Relaxed crystal structures

CsAcHgTe3 (Cmcm), relaxed in r2SCAN+rVV10:
{"group": "Cmcm", "cell": {"a": 4.751, "b": 16.51, "c": 12.48}, "sites": [["Cs", "4c", 0, 0.254, 0.25], ["Hg", "4c", 0, 0.545, 0.25], ["Ac", "4a", 0, 0, 0], ["Te", "4c", 0, 0.935, 0.25], ["Te", "8f", 0, 0.3651, 0.5583]]}
